Relaxed crystal structures

CoTi4Se8 (C2/m), relaxed in r2SCAN:
{"group": "C2/m", "cell": {"a": 11.996, "b": 7.158, "c": 8.596, "beta": 133.92}, "sites": [["Co", "2a", 0, 0, 0], ["Ti", "4h", 0, 0.2611, 0.5], ["Ti", "4i", 0.252, 0, 0.007], ["Se", "4i", 0.0395, 0, 0.3327], ["Se", "4i", 0.456, 0, 0.6684], ["Se", "8j", 0.2061, 0.2506, 0.1683]]}

Ti5VCo4 (P4/mmm), relaxed in r2SCAN:
{"group": "P4/mmm", "cell": {"a": 3.002, "c": 15.196}, "sites": [["Ti", "1a", 0, 0, 0], ["Ti", "2g", 0, 0, 0.1959], ["Ti", "2g", 0, 0, 0.3925], ["V", "1d", 0.5, 0.5, 0.5], ["Co", "2h", 0.5, 0.5, 0.098], ["Co", "2h", 0.5, 0.5, 0.2909]]}

Ti4MoCo (P3m1), relaxed in r2SCAN:
{"group": "P3m1", "cell": {"a": 4.437, "c": 5.414}, "sites": [["Ti", "1a", 0, 0, 0.025], ["Co", "1b", "1/3", "2/3", 0.1677], ["Ti", "1c", "2/3", "1/3", 0.3342], ["Mo", "1a", 0, 0, 0.52], ["Ti", "1b", "1/3", "2/3", 0.6594], ["Ti", "1c", "2/3", "1/3", 0.8306]]}

Ti2CoNi (P4/mmm), relaxed in r2SCAN:
{"group": "P4/mmm", "cell": {"a": 2.985, "c": 5.997}, "sites": [["Ti", "2g", 0, 0, 0.2487], ["Co", "1c", 0.5, 0.5, 0], ["Ni", "1d", 0.5, 0.5, 0.5]]}
